Relaxed point defects in NaB3 (P4/mbm)

Each is one defect in a periodic cell, named by the atoms that it adds and removes. Nearby atoms may have rearranged, and its site needn't be the most stable one. Unless it was free, the lattice is the bulk crystal's, which may come from another functional.

Nb in place of one B atom (B71Na24Nb, charge -4), loosely relaxed in r2SCAN:
96
Lattice="6.107 -6.107 4.2459 -6.107 -6.107 -4.2459 6.107 0 -8.4917" pbc="T T T"
B 0.044 -6.171 -11.888
B 2.28 -8.231 -10.609
B 0.969 -7.075 -10.611
Nb 1.526 -4.871 -10.61
B 3.08 -9.226 -9.385
B 2.882 -3.097 -9.412
B 0.02 -6.164 -9.34
Na 3.952 -7.021 -8.597
Na 5.315 -10.099 -8.462
Na 0.901 -8.306 -8.485
Na 5.136 -3.883 -8.505
Na 2.347 -5.45 -7.991
B 3.068 -9.195 -7.617
B -0.052 -6.157 -7.566
B 6.088 -6.073 -7.608
B 2.958 -3.031 -7.595
B 5.14 -11.522 -6.374
B 3.842 -10.222 -6.382
B 2.03 -9.932 -6.392
B 7.621 -8.975 -6.376
B 4.069 -8.387 -6.402
B 2.275 -8.148 -6.368
B 8.616 -7.715 -6.384
B 5.318 -7.104 -6.393
B 7.159 -6.776 -6.383
B 5.026 -5.293 -6.378
B 6.794 -4.997 -6.375
B 3.74 -4.061 -6.359
B 8.151 -3.864 -6.361
B 4.015 -2.293 -6.358
B 2.231 -2.015 -6.35
B 5.337 -1.122 -6.366
B -0.814 -7.141 -6.29
B 0.97 -6.886 -6.326
B -1.074 -5.358 -6.349
B 0.685 -5.083 -6.3
B 1.943 -3.788 -6.307
B 3.073 -9.177 -5.163
B 6.079 -6.079 -5.157
B -0.043 -6.116 -5.082
B 3.013 -3.037 -5.113
Na -3.737 -5.425 -4.719
Na 2.218 -11.39 -4.302
Na 5.304 -10.07 -4.292
Na 3.901 -6.965 -4.296
Na 10.078 -7.024 -4.255
Na 8.338 -5.332 -4.286
Na 5.248 -3.859 -4.288
Na 0.81 -2.246 -4.255
Na 0.845 -8.317 -4.241
Na 6.882 -8.274 -4.173
Na 2.184 -5.253 -4.233
Na -0.97 -3.924 -4.208
Na 3.926 -0.874 -4.241
Na -2.196 -7.023 -4.094
B 3.061 -9.158 -3.401
B 6.086 -6.082 -3.381
B -0.005 -6.096 -3.335
B 3.051 -3.055 -3.342
B 0.76 -11.22 -2.198
B 2.012 -9.907 -2.205
B 4.065 -8.383 -2.162
B 2.287 -8.126 -2.162
B 5.32 -7.11 -2.155
B 1.05 -0.782 -2.17
B 3.806 -10.163 -2.145
B -1.99 -8.469 -2.117
B -0.717 -7.153 -2.111
B 1.05 -6.865 -2.137
B 7.105 -6.857 -2.133
B -0.99 -5.305 -2.111
B 5.076 -5.322 -2.138
B 0.802 -5.098 -2.114
B 6.864 -5.075 -2.144
B -2.291 -4.112 -2.122
B 3.826 -4.076 -2.126
B 2.04 -3.833 -2.105
B 4.064 -2.296 -2.084
B 2.287 -2.043 -2.123
B 2.995 -9.142 -0.913
B 0.012 -6.085 -0.886
B 6.09 -6.106 -0.917
B 3.05 -3.084 -0.873
Na 0.786 -8.289 -0.107
Na 3.924 -7.012 -0.023
Na 5.258 -3.937 0.005
Na 0.857 -2.255 0.006
Na 2.214 -5.304 0.055
B 6.103 -6.145 0.839
B 2.89 -9.206 0.905
B 3.071 -3.112 0.903
B 4.11 -8.44 2.093
B 5.394 -7.203 2.055
B 5.106 -5.392 2.104
B 3.851 -4.155 2.123
B 6.103 -6.184 3.318

Nb in place of one B atom (B71Na24Nb, charge -3, atomic moments summing to 1 μB), loosely relaxed in r2SCAN:
96
Lattice="6.107 -6.107 4.2459 -6.107 -6.107 -4.2459 6.107 0 -8.4917" pbc="T T T"
B 0.016 -6.199 -11.866
B 2.271 -8.252 -10.606
B 0.974 -7.085 -10.605
Nb 1.53 -4.843 -10.627
B 3.076 -9.233 -9.379
B -0.005 -6.17 -9.359
B 2.903 -3.053 -9.424
Na 3.944 -7.023 -8.597
Na 5.297 -10.106 -8.463
Na 0.889 -8.309 -8.476
Na 5.152 -3.888 -8.505
Na 2.346 -5.426 -8.061
B 3.057 -9.192 -7.612
B -0.042 -6.145 -7.575
B 6.088 -6.083 -7.606
B 2.957 -3.029 -7.6
B 5.118 -11.518 -6.378
B 3.836 -10.21 -6.378
B 2.029 -9.932 -6.382
B 7.615 -8.898 -6.376
B 4.059 -8.384 -6.395
B 2.27 -8.148 -6.368
B 8.651 -7.681 -6.352
B 5.311 -7.109 -6.39
B 7.149 -6.802 -6.371
B -1.06 -5.342 -6.354
B 5.031 -5.303 -6.381
B 6.806 -5.025 -6.371
B 3.752 -4.06 -6.367
B 8.161 -3.886 -6.358
B 4.013 -2.291 -6.365
B 5.339 -1.129 -6.367
B -0.809 -7.129 -6.306
B 0.975 -6.882 -6.331
B 0.699 -5.081 -6.318
B 1.957 -3.791 -6.32
B 2.233 -2.018 -6.346
B 3.067 -9.167 -5.155
B 6.077 -6.083 -5.15
B -0.038 -6.109 -5.092
B 3.016 -3.043 -5.117
Na -3.689 -5.447 -4.723
Na 2.225 -11.376 -4.289
Na 5.286 -10.065 -4.303
Na 3.904 -6.957 -4.278
Na 10.078 -7.008 -4.254
Na 8.33 -5.338 -4.271
Na 5.251 -3.864 -4.286
Na 0.844 -8.317 -4.24
Na 6.877 -8.282 -4.155
Na 2.19 -5.253 -4.239
Na -0.958 -3.915 -4.201
Na 0.815 -2.242 -4.247
Na 3.916 -0.876 -4.243
Na -2.186 -7.04 -4.085
B 3.064 -9.151 -3.387
B 6.088 -6.081 -3.371
B -0.003 -6.098 -3.339
B 3.058 -3.057 -3.342
B 0.777 -11.218 -2.174
B 2.022 -9.905 -2.183
B 2.286 -8.124 -2.153
B 1.066 -0.78 -2.162
B 3.816 -10.148 -2.134
B -2 -8.472 -2.11
B 4.065 -8.375 -2.143
B -0.721 -7.15 -2.109
B 5.32 -7.102 -2.141
B 1.045 -6.867 -2.136
B 7.105 -6.859 -2.125
B -0.984 -5.307 -2.111
B 5.085 -5.318 -2.128
B 0.809 -5.103 -2.117
B 6.869 -5.077 -2.135
B -2.279 -4.104 -2.117
B 3.836 -4.072 -2.122
B 2.049 -3.835 -2.107
B 4.068 -2.291 -2.086
B 2.297 -2.046 -2.118
B 2.998 -9.133 -0.9
B 0.014 -6.089 -0.886
B 6.098 -6.103 -0.904
B 3.058 -3.088 -0.872
Na 0.775 -8.301 -0.116
Na 3.932 -6.987 -0.001
Na 2.21 -5.308 0.049
Na 5.264 -3.938 0.018
Na 0.861 -2.262 0.003
B 2.919 -9.167 0.927
B 6.12 -6.137 0.855
B 3.072 -3.12 0.906
B 4.133 -8.427 2.101
B 5.417 -7.195 2.073
B 5.124 -5.387 2.118
B 3.855 -4.16 2.129
B 6.128 -6.175 3.334

Cr in place of one Na atom (B72CrNa23, charge +3, atomic moments summing to 3.3 μB), loosely relaxed in r2SCAN:
96
Lattice="6.107 -6.107 4.2459 -6.107 -6.107 -4.2459 6.107 0 -8.4917" pbc="T T T"
B -0.012 -6.103 -11.851
B 2.264 -8.149 -10.609
B 1.007 -6.895 -10.607
B 0.771 -5.102 -10.609
B 2.026 -3.864 -10.605
B 3.059 -9.168 -9.374
B -0.012 -6.11 -9.374
B 3.038 -3.055 -9.392
Na 5.376 -9.893 -8.488
Na 0.846 -8.314 -8.483
Na 3.905 -6.981 -8.487
Na 2.203 -5.287 -8.49
Na 5.271 -3.88 -8.506
B 3.054 -9.166 -7.601
B -0.018 -6.107 -7.597
B 6.122 -6.129 -7.626
B 3.044 -3.064 -7.622
B 5.081 -11.432 -6.371
B 3.832 -10.181 -6.365
B 2.033 -9.949 -6.375
B 4.06 -8.386 -6.359
B 2.262 -8.147 -6.365
B 8.373 -8.143 -6.385
B -0.787 -7.135 -6.366
B 5.305 -7.138 -6.362
B 1.009 -6.892 -6.363
B 7.136 -6.906 -6.391
B 5.094 -5.35 -6.4
B 0.776 -5.097 -6.368
B 6.891 -5.094 -6.367
B 3.837 -4.088 -6.401
B 2.033 -3.847 -6.377
B 8.145 -3.84 -6.366
B 4.071 -2.281 -6.382
B 2.277 -2.051 -6.385
B 5.319 -1.021 -6.374
B -1.03 -5.332 -6.342
B 6.121 -6.129 -5.152
B 3.036 -9.158 -5.126
B -0.004 -6.122 -5.124
B 3.066 -3.073 -5.149
Na 2.211 -11.376 -4.257
Na 0.816 -8.346 -4.258
Na -2.224 -6.956 -4.255
Na 2.21 -5.263 -4.255
Na 5.274 -3.908 -4.271
Na 0.874 -2.203 -4.265
Na 5.227 -10.023 -4.231
Na 6.93 -8.349 -4.248
Na 3.899 -6.952 -4.242
Na 10.005 -6.95 -4.243
Na -3.926 -5.261 -4.244
Na 8.331 -5.26 -4.246
Na -0.824 -3.891 -4.236
Na 3.9 -0.864 -4.249
B 0.002 -6.13 -3.352
B 6.121 -6.128 -3.376
B 3.062 -3.068 -3.371
B 3.034 -9.156 -3.347
B 0.778 -11.209 -2.128
B 3.815 -10.18 -2.098
B 2.028 -9.967 -2.131
B -2.047 -8.387 -2.125
B 4.075 -8.386 -2.131
B 2.264 -8.135 -2.109
B -0.807 -7.137 -2.135
B 5.334 -7.135 -2.134
B 1.023 -6.9 -2.115
B 7.135 -6.902 -2.139
B -1.018 -5.344 -2.119
B 5.097 -5.338 -2.142
B 0.777 -5.093 -2.133
B 6.896 -5.1 -2.136
B -2.287 -4.078 -2.134
B 3.84 -4.081 -2.135
B 2.038 -3.841 -2.134
B 4.073 -2.282 -2.127
B 2.275 -2.045 -2.133
B 1.019 -0.79 -2.128
B 3.039 -9.146 -0.871
B 0.007 -6.125 -0.878
B 6.122 -6.115 -0.902
B 3.054 -3.057 -0.896
Cr 1.242 -7.928 -0.006
Na 3.967 -6.925 -0.009
Na 2.224 -5.199 -0.004
Na 5.245 -3.923 -0.009
Na 0.86 -2.187 0.006
B 3.042 -9.156 0.872
B 6.115 -6.112 0.881
B 3.051 -3.052 0.887
B 4.073 -8.388 2.124
B 5.33 -7.13 2.123
B 5.091 -5.329 2.124
B 3.837 -4.075 2.128
B 6.103 -6.108 3.359

Cr in place of one Na atom (B72CrNa23, charge +1, atomic moments summing to 3.3 μB), loosely relaxed in r2SCAN:
96
Lattice="6.107 -6.107 4.2459 -6.107 -6.107 -4.2459 6.107 0 -8.4917" pbc="T T T"
B -0.01 -6.103 -11.849
B 2.269 -8.157 -10.608
B 1 -6.889 -10.61
B 0.771 -5.109 -10.61
B 2.036 -3.859 -10.607
B 3.057 -9.168 -9.376
B -0.015 -6.109 -9.376
B 3.039 -3.055 -9.394
Na 5.362 -9.905 -8.489
Na 0.846 -8.313 -8.483
Na 3.908 -6.981 -8.485
Na 2.195 -5.285 -8.486
Na 5.264 -3.885 -8.503
B 3.054 -9.165 -7.599
B -0.021 -6.109 -7.596
B 6.128 -6.125 -7.623
B 3.046 -3.065 -7.62
B 5.092 -11.433 -6.368
B 3.829 -10.17 -6.364
B 2.042 -9.944 -6.374
B 4.051 -8.387 -6.361
B 2.265 -8.153 -6.367
B 8.383 -8.147 -6.385
B -0.789 -7.125 -6.368
B 5.311 -7.132 -6.362
B 0.994 -6.89 -6.366
B 7.136 -6.901 -6.39
B 5.111 -5.35 -6.397
B 0.769 -5.106 -6.365
B 6.892 -5.104 -6.373
B 3.836 -4.081 -6.4
B 2.043 -3.845 -6.375
B 8.156 -3.836 -6.368
B 4.065 -2.288 -6.385
B 2.282 -2.062 -6.382
B 5.324 -1.011 -6.373
B -1.024 -5.335 -6.343
B 6.121 -6.135 -5.153
B 3.062 -3.076 -5.15
B 3.035 -9.157 -5.128
B -0.007 -6.124 -5.126
Na 2.211 -11.374 -4.259
Na 0.819 -8.341 -4.26
Na -2.225 -6.958 -4.257
Na 2.205 -5.261 -4.257
Na 5.267 -3.913 -4.266
Na 0.876 -2.202 -4.265
Na 3.901 -0.873 -4.252
Na 5.222 -10.027 -4.229
Na 6.938 -8.346 -4.245
Na 3.898 -6.952 -4.242
Na 10.007 -6.952 -4.241
Na -3.931 -5.255 -4.244
Na 8.327 -5.258 -4.244
Na -0.825 -3.899 -4.24
B 0.001 -6.132 -3.35
B 6.122 -6.128 -3.374
B 3.06 -3.069 -3.37
B 3.027 -9.156 -3.345
B 0.776 -11.217 -2.128
B 3.814 -10.166 -2.098
B 2.033 -9.962 -2.129
B -2.054 -8.389 -2.125
B 4.063 -8.387 -2.126
B 2.266 -8.137 -2.108
B -0.802 -7.13 -2.134
B 5.336 -7.127 -2.132
B 1.018 -6.893 -2.114
B 7.126 -6.901 -2.138
B -1.01 -5.346 -2.116
B 5.105 -5.343 -2.141
B 0.774 -5.1 -2.128
B 6.891 -5.109 -2.137
B -2.287 -4.068 -2.136
B 3.834 -4.075 -2.135
B 2.046 -3.84 -2.135
B 4.06 -2.287 -2.128
B 2.273 -2.058 -2.134
B 1.011 -0.787 -2.128
B 3.044 -9.144 -0.873
B 0.009 -6.12 -0.877
B 6.122 -6.117 -0.904
B 3.053 -3.06 -0.897
Cr 1.245 -7.927 -0.004
Na 3.968 -6.922 -0.009
Na 2.224 -5.197 -0.002
Na 5.242 -3.926 -0.014
Na 0.863 -2.184 0.008
B 3.049 -9.153 0.871
B 6.117 -6.111 0.882
B 3.055 -3.051 0.888
B 4.069 -8.389 2.119
B 5.333 -7.119 2.122
B 5.1 -5.332 2.122
B 3.837 -4.065 2.125
B 6.103 -6.107 3.357

Cr in place of one Na atom (B72CrNa23, charge -3, atomic moments summing to 3.5 μB), loosely relaxed in r2SCAN:
96
Lattice="6.107 -6.107 4.2459 -6.107 -6.107 -4.2459 6.107 0 -8.4917" pbc="T T T"
B -0.01 -6.11 -11.848
B 2.284 -8.136 -10.614
B 1.022 -6.88 -10.614
B 0.754 -5.08 -10.61
B 2.007 -3.814 -10.615
B 3.058 -9.168 -9.384
B -0.002 -6.113 -9.381
B 3.05 -3.056 -9.388
Na 5.35 -9.923 -8.494
Na 0.852 -8.315 -8.491
Na 3.941 -6.989 -8.498
Na 2.208 -5.264 -8.497
Na 5.246 -3.918 -8.505
B 3.058 -9.172 -7.604
B -0.006 -6.116 -7.602
B 6.115 -6.113 -7.618
B 3.048 -3.056 -7.609
B 5.079 -11.448 -6.374
B 3.825 -10.191 -6.376
B 2.023 -9.928 -6.373
B 4.085 -8.409 -6.367
B 2.284 -8.143 -6.368
B 8.39 -8.128 -6.385
B -0.758 -7.154 -6.371
B 5.348 -7.153 -6.373
B 1.024 -6.888 -6.369
B 7.144 -6.879 -6.389
B -1.031 -5.351 -6.37
B 5.077 -5.344 -6.377
B 0.757 -5.083 -6.369
B 6.851 -5.061 -6.367
B 3.817 -4.089 -6.374
B 2.013 -3.818 -6.37
B 8.121 -3.81 -6.368
B 4.081 -2.301 -6.378
B 2.279 -2.036 -6.376
B 5.342 -1.036 -6.37
B 3.047 -9.164 -5.136
B 0.004 -6.118 -5.135
B 6.11 -6.116 -5.145
B 3.051 -3.064 -5.142
Na 6.959 -8.314 -4.258
Na 10.014 -6.959 -4.251
Na 8.316 -5.259 -4.254
Na 5.251 -3.918 -4.258
Na 2.201 -11.364 -4.249
Na 5.251 -10.017 -4.245
Na 0.845 -8.315 -4.24
Na -2.211 -6.953 -4.242
Na 3.91 -6.972 -4.244
Na 2.205 -5.262 -4.248
Na -3.944 -5.231 -4.244
Na -0.859 -3.92 -4.246
Na 0.847 -2.211 -4.246
Na 3.907 -0.863 -4.244
B 3.049 -9.167 -3.355
B 0.005 -6.117 -3.356
B 6.115 -6.118 -3.364
B 3.053 -3.057 -3.361
B 0.757 -11.188 -2.129
B 3.822 -10.199 -2.122
B 2.013 -9.926 -2.124
B -2.019 -8.409 -2.13
B 4.105 -8.425 -2.132
B 2.287 -8.13 -2.11
B -0.752 -7.161 -2.127
B 5.355 -7.155 -2.131
B 1.04 -6.88 -2.115
B 7.136 -6.884 -2.132
B -1.034 -5.349 -2.125
B 5.082 -5.348 -2.128
B 0.743 -5.061 -2.132
B 6.868 -5.082 -2.131
B -2.29 -4.093 -2.128
B 3.819 -4.086 -2.127
B 2.01 -3.81 -2.128
B 4.087 -2.302 -2.126
B 2.285 -2.03 -2.129
B 1.029 -0.772 -2.125
B 3.051 -9.161 -0.881
B 0.006 -6.112 -0.884
B 6.11 -6.116 -0.897
B 3.052 -3.057 -0.895
Cr 1.174 -7.988 -0.006
Na 3.946 -6.962 -0.009
Na 2.209 -5.216 -0.005
Na 5.25 -3.916 -0.006
Na 0.846 -2.209 0.002
B 3.052 -9.161 0.877
B 6.11 -6.115 0.887
B 3.052 -3.054 0.888
B 4.102 -8.422 2.122
B 5.353 -7.152 2.123
B 5.08 -5.345 2.124
B 3.822 -4.084 2.123
B 6.102 -6.109 3.354

Cr in place of one Na atom (B72CrNa23, charge -2, atomic moments summing to 3.8 μB), loosely relaxed in r2SCAN:
96
Lattice="6.107 -6.107 4.2459 -6.107 -6.107 -4.2459 6.107 0 -8.4917" pbc="T T T"
B -0.007 -6.106 -11.849
B 2.286 -8.139 -10.615
B 1.023 -6.877 -10.616
B 0.759 -5.088 -10.61
B 2.015 -3.827 -10.614
B 3.061 -9.167 -9.384
B -0.005 -6.116 -9.383
B 3.048 -3.062 -9.387
Na 5.358 -9.914 -8.494
Na 0.854 -8.313 -8.493
Na 3.937 -6.988 -8.496
Na 2.209 -5.269 -8.496
Na 5.251 -3.913 -8.504
B 3.058 -9.172 -7.604
B -0.004 -6.115 -7.602
B 6.114 -6.116 -7.61
B 3.049 -3.056 -7.608
B 5.08 -11.451 -6.374
B 3.822 -10.191 -6.376
B 2.028 -9.933 -6.373
B 4.077 -8.403 -6.369
B 2.285 -8.143 -6.371
B 8.392 -8.133 -6.378
B -0.767 -7.142 -6.368
B 5.339 -7.146 -6.368
B 1.023 -6.882 -6.371
B 7.142 -6.877 -6.38
B -1.029 -5.351 -6.366
B 5.077 -5.35 -6.379
B 0.763 -5.088 -6.372
B 6.865 -5.075 -6.366
B 3.816 -4.088 -6.378
B 2.023 -3.825 -6.373
B 8.132 -3.82 -6.366
B 4.077 -2.295 -6.374
B 2.285 -2.036 -6.373
B 5.339 -1.031 -6.373
B 3.048 -9.167 -5.138
B 0.003 -6.117 -5.136
B 6.107 -6.113 -5.143
B 3.053 -3.061 -5.141
Na 2.207 -11.37 -4.251
Na 2.206 -5.262 -4.251
Na 8.316 -5.259 -4.252
Na 5.252 -3.914 -4.258
Na 5.25 -10.022 -4.249
Na 0.844 -8.318 -4.245
Na 6.955 -8.317 -4.247
Na -2.211 -6.952 -4.243
Na 3.907 -6.969 -4.245
Na 10.013 -6.957 -4.248
Na -3.941 -5.233 -4.245
Na -0.858 -3.917 -4.247
Na 0.847 -2.211 -4.246
Na 3.908 -0.863 -4.245
B 3.05 -9.171 -3.356
B -0.002 -6.118 -3.357
B 6.111 -6.116 -3.363
B 3.053 -3.059 -3.36
B 0.763 -11.196 -2.129
B 3.814 -10.199 -2.12
B 2.018 -9.935 -2.128
B -2.027 -8.403 -2.132
B 4.091 -8.412 -2.133
B 2.289 -8.132 -2.119
B -0.766 -7.151 -2.127
B 5.344 -7.145 -2.132
B 1.035 -6.879 -2.122
B 7.134 -6.882 -2.13
B -1.034 -5.355 -2.124
B 5.082 -5.35 -2.129
B 0.757 -5.077 -2.134
B 6.874 -5.088 -2.129
B -2.296 -4.094 -2.129
B 3.817 -4.086 -2.127
B 2.021 -3.82 -2.128
B 4.08 -2.295 -2.127
B 2.288 -2.032 -2.128
B 1.026 -0.772 -2.125
B 3.048 -9.162 -0.888
B 0.007 -6.116 -0.889
B 6.11 -6.113 -0.898
B 3.054 -3.053 -0.895
Cr 1.184 -7.979 -0.005
Na 3.949 -6.959 -0.009
Na 2.211 -5.21 -0.004
Na 5.25 -3.916 -0.006
Na 0.85 -2.202 0.002
B 3.048 -9.16 0.883
B 6.112 -6.113 0.887
B 3.052 -3.055 0.888
B 4.088 -8.411 2.127
B 5.344 -7.144 2.121
B 5.08 -5.347 2.122
B 3.82 -4.084 2.124
B 6.1 -6.109 3.353

Cr in place of one Na atom (B144CrNa47, atomic moments summing to 3.9 μB), relaxed in r2SCAN:
192
Lattice="12.2139 0 0 0 12.2139 0 0 0 12.7376" pbc="T T T"
Na 2.184 0.865 0.001
Na 8.316 0.858 0.001
Na 5.254 2.202 0.001
Na 11.483 2.324 0
Na 6.967 3.906 0.001
Cr 1.18 4.235 0.001
Na 10.023 5.24 0.001
Na 3.955 5.267 0.004
Na 2.208 7.013 0
Na 8.314 6.959 0.001
Na 5.256 8.311 0.001
Na 11.361 8.309 0.001
Na 0.85 10.022 0.001
Na 6.962 10.017 0.001
Na 3.902 11.373 0.003
Na 10.017 11.37 0.001
B 6.107 0 0.888
B 12.211 0.009 0.888
B 3.043 3.059 0.885
B 9.167 3.053 0.888
B 0.003 6.098 0.885
B 6.114 6.111 0.89
B 3.054 9.17 0.891
B 9.159 9.162 0.889
B 5.097 0.78 2.12
B 11.206 0.786 2.118
B 0.775 1.005 2.13
B 6.884 1.008 2.122
B 3.829 2.045 2.116
B 9.944 2.048 2.118
B 2.04 2.268 2.129
B 8.154 2.276 2.121
B 4.065 3.826 2.128
B 10.162 3.832 2.13
B 2.268 4.064 2.122
B 8.378 4.06 2.125
B 5.332 5.1 2.125
B 11.428 5.094 2.129
B 1.009 5.322 2.121
B 7.116 5.328 2.125
B 5.1 6.889 2.122
B 11.204 6.883 2.116
B 0.772 7.119 2.127
B 6.884 7.117 2.125
B 3.832 8.155 2.123
B 9.94 8.152 2.121
B 2.043 8.388 2.126
B 8.152 8.384 2.124
B 4.061 9.94 2.125
B 10.168 9.939 2.123
B 2.272 10.172 2.126
B 8.379 10.168 2.125
B 5.329 11.207 2.123
B 11.435 11.209 2.122
B 1.004 11.434 2.125
B 7.113 11.434 2.125
B 6.104 0.002 3.358
B 3.047 3.056 3.357
B 9.156 3.051 3.359
B 0.001 6.102 3.356
B 6.107 6.109 3.359
B 3.053 9.163 3.359
B 9.162 9.159 3.358
B 12.209 12.212 3.359
Na 2.196 0.852 4.249
Na 8.305 0.854 4.246
Na 5.251 2.2 4.245
Na 11.356 2.197 4.245
Na 6.961 3.908 4.246
Na 10.011 5.25 4.248
Na 3.908 5.253 4.246
Na 2.199 6.962 4.246
Na 8.306 6.963 4.247
Na 5.253 8.307 4.246
Na 11.36 8.305 4.245
Na 0.853 10.015 4.246
Na 6.962 10.016 4.246
Na 3.908 11.36 4.246
Na 10.014 11.359 4.245
Na 0.848 3.903 4.251
B 6.105 0.001 5.135
B 12.212 -0.001 5.135
B 3.05 3.056 5.135
B 9.159 3.053 5.135
B -0.001 6.106 5.134
B 6.106 6.107 5.135
B 3.052 9.16 5.135
B 9.16 9.16 5.135
B 5.098 0.781 6.37
B 11.205 0.78 6.369
B 0.775 1.008 6.37
B 6.883 1.008 6.37
B 3.833 2.047 6.37
B 9.939 2.046 6.37
B 2.043 2.277 6.37
B 8.151 2.276 6.37
B 4.059 3.832 6.37
B 10.167 3.829 6.371
B 2.271 4.062 6.371
B 8.379 4.06 6.37
B 5.328 5.101 6.37
B 11.436 5.099 6.369
B 1.007 5.327 6.369
B 7.113 5.326 6.37
B 5.099 6.888 6.37
B 11.206 6.888 6.37
B 0.777 7.115 6.37
B 6.883 7.114 6.37
B 3.833 8.154 6.37
B 9.94 8.153 6.37
B 2.046 8.383 6.37
B 8.152 8.383 6.37
B 4.059 9.938 6.37
B 10.167 9.938 6.37
B 2.271 10.168 6.37
B 8.379 10.167 6.37
B 5.328 11.207 6.37
B 11.435 11.206 6.37
B 1.005 11.434 6.37
B 7.112 11.434 6.37
B 6.105 0.001 7.605
B 12.211 0 7.605
B 3.051 3.055 7.606
B 9.158 3.052 7.605
B 0 6.106 7.605
B 6.106 6.108 7.605
B 3.052 9.161 7.605
B 9.16 9.16 7.605
Na 2.196 0.852 8.491
Na 8.305 0.854 8.494
Na 5.25 2.2 8.495
Na 11.357 2.197 8.494
Na 0.848 3.904 8.487
Na 6.961 3.908 8.493
Na 3.908 5.253 8.493
Na 10.011 5.25 8.49
Na 2.199 6.962 8.494
Na 8.305 6.963 8.493
Na 5.253 8.307 8.494
Na 11.359 8.305 8.495
Na 0.853 10.015 8.493
Na 6.961 10.017 8.493
Na 3.908 11.36 8.492
Na 10.014 11.358 8.493
B 6.104 0.003 9.382
B 3.047 3.056 9.384
B 9.157 3.051 9.381
B 0 6.103 9.383
B 6.107 6.108 9.381
B 3.053 9.162 9.381
B 9.161 9.16 9.382
B 12.21 12.212 9.381
B 5.097 0.782 10.619
B 11.207 0.786 10.621
B 0.776 1.004 10.609
B 6.884 1.009 10.617
B 3.828 2.045 10.624
B 9.944 2.048 10.622
B 2.038 2.27 10.611
B 8.154 2.277 10.618
B 4.064 3.827 10.614
B 10.163 3.831 10.61
B 2.267 4.065 10.619
B 8.379 4.06 10.616
B 5.332 5.099 10.615
B 11.427 5.095 10.61
B 1.009 5.324 10.618
B 7.116 5.327 10.615
B 5.099 6.888 10.617
B 11.203 6.884 10.623
B 0.771 7.121 10.612
B 6.884 7.116 10.615
B 3.833 8.156 10.618
B 9.939 8.153 10.62
B 2.044 8.388 10.615
B 8.151 8.385 10.616
B 4.061 9.94 10.616
B 10.167 9.939 10.618
B 2.272 10.172 10.615
B 8.379 10.168 10.615
B 5.328 11.208 10.617
B 11.435 11.209 10.618
B 1.005 11.434 10.615
B 7.112 11.435 10.616
B 6.114 6.109 11.85
B 6.106 0.001 11.851
B 12.211 0.008 11.851
B 3.042 3.058 11.855
B 9.167 3.052 11.852
B 0.003 6.099 11.855
B 3.055 9.17 11.85
B 9.158 9.163 11.852

V in place of one Na atom (B72Na23V, charge +2, atomic moments summing to 1.8 μB), loosely relaxed in r2SCAN:
96
Lattice="6.107 -6.107 4.2459 -6.107 -6.107 -4.2459 6.107 0 -8.4917" pbc="T T T"
B -0.015 -6.103 -11.849
B 2.265 -8.153 -10.608
B 1 -6.892 -10.606
B 0.767 -5.111 -10.609
B 2.025 -3.871 -10.61
B 3.059 -9.165 -9.373
B -0.018 -6.113 -9.374
B 3.035 -3.06 -9.398
Na 5.388 -9.88 -8.483
Na 0.849 -8.312 -8.482
Na 3.901 -6.984 -8.482
Na 2.186 -5.292 -8.486
Na 5.274 -3.872 -8.496
B 3.054 -9.164 -7.598
B -0.022 -6.108 -7.592
B 6.128 -6.137 -7.607
B 3.045 -3.064 -7.625
B 5.085 -11.434 -6.371
B 3.828 -10.174 -6.366
B 2.038 -9.944 -6.373
B 4.05 -8.387 -6.358
B 2.261 -8.151 -6.364
B 8.371 -8.165 -6.395
B -0.79 -7.127 -6.364
B 5.302 -7.136 -6.355
B 1 -6.888 -6.36
B 7.116 -6.909 -6.396
B 5.101 -5.354 -6.392
B 0.771 -5.101 -6.363
B 6.899 -5.097 -6.369
B 3.841 -4.081 -6.404
B 2.04 -3.845 -6.379
B 8.156 -3.836 -6.364
B 4.069 -2.286 -6.389
B 2.284 -2.057 -6.39
B 5.322 -1.017 -6.374
B -1.024 -5.329 -6.337
B 6.119 -6.129 -5.152
B 3.066 -3.076 -5.155
B 3.035 -9.157 -5.127
B -0.002 -6.121 -5.121
Na 2.21 -11.382 -4.266
Na 0.814 -8.348 -4.264
Na -2.225 -6.956 -4.257
Na 2.21 -5.261 -4.263
Na 5.275 -3.905 -4.27
Na 0.882 -2.2 -4.273
Na 3.9 -0.873 -4.256
Na 5.219 -10.037 -4.233
Na 6.927 -8.353 -4.244
Na 3.896 -6.951 -4.24
Na 10.007 -6.949 -4.24
Na -3.937 -5.264 -4.248
Na 8.341 -5.251 -4.236
Na -0.824 -3.892 -4.24
B 6.124 -6.127 -3.376
B 3.063 -3.071 -3.373
B 3.03 -9.168 -3.347
B 0.005 -6.129 -3.343
B 0.774 -11.219 -2.133
B 3.808 -10.179 -2.102
B 2.028 -9.976 -2.139
B -2.055 -8.386 -2.124
B 4.067 -8.383 -2.13
B 2.258 -8.161 -2.104
B -0.81 -7.138 -2.126
B 5.334 -7.128 -2.135
B 1.006 -6.908 -2.102
B 7.129 -6.901 -2.143
B -1.013 -5.348 -2.11
B 5.103 -5.342 -2.142
B 0.782 -5.092 -2.129
B 6.892 -5.104 -2.138
B -2.289 -4.075 -2.133
B 3.837 -4.078 -2.137
B 2.048 -3.845 -2.134
B 4.064 -2.284 -2.13
B 2.271 -2.055 -2.136
B 1.009 -0.795 -2.13
B 3.026 -9.142 -0.888
B 0.015 -6.133 -0.883
B 6.123 -6.116 -0.907
B 3.056 -3.054 -0.898
V 1.278 -7.89 0
Na 3.972 -6.924 -0.013
Na 2.239 -5.18 0.009
Na 5.241 -3.927 -0.013
Na 0.869 -2.178 0.01
B 3.03 -9.154 0.878
B 6.116 -6.115 0.879
B 3.054 -3.047 0.889
B 4.075 -8.387 2.118
B 5.326 -7.122 2.12
B 5.094 -5.331 2.122
B 3.838 -4.065 2.127
B 6.099 -6.107 3.356
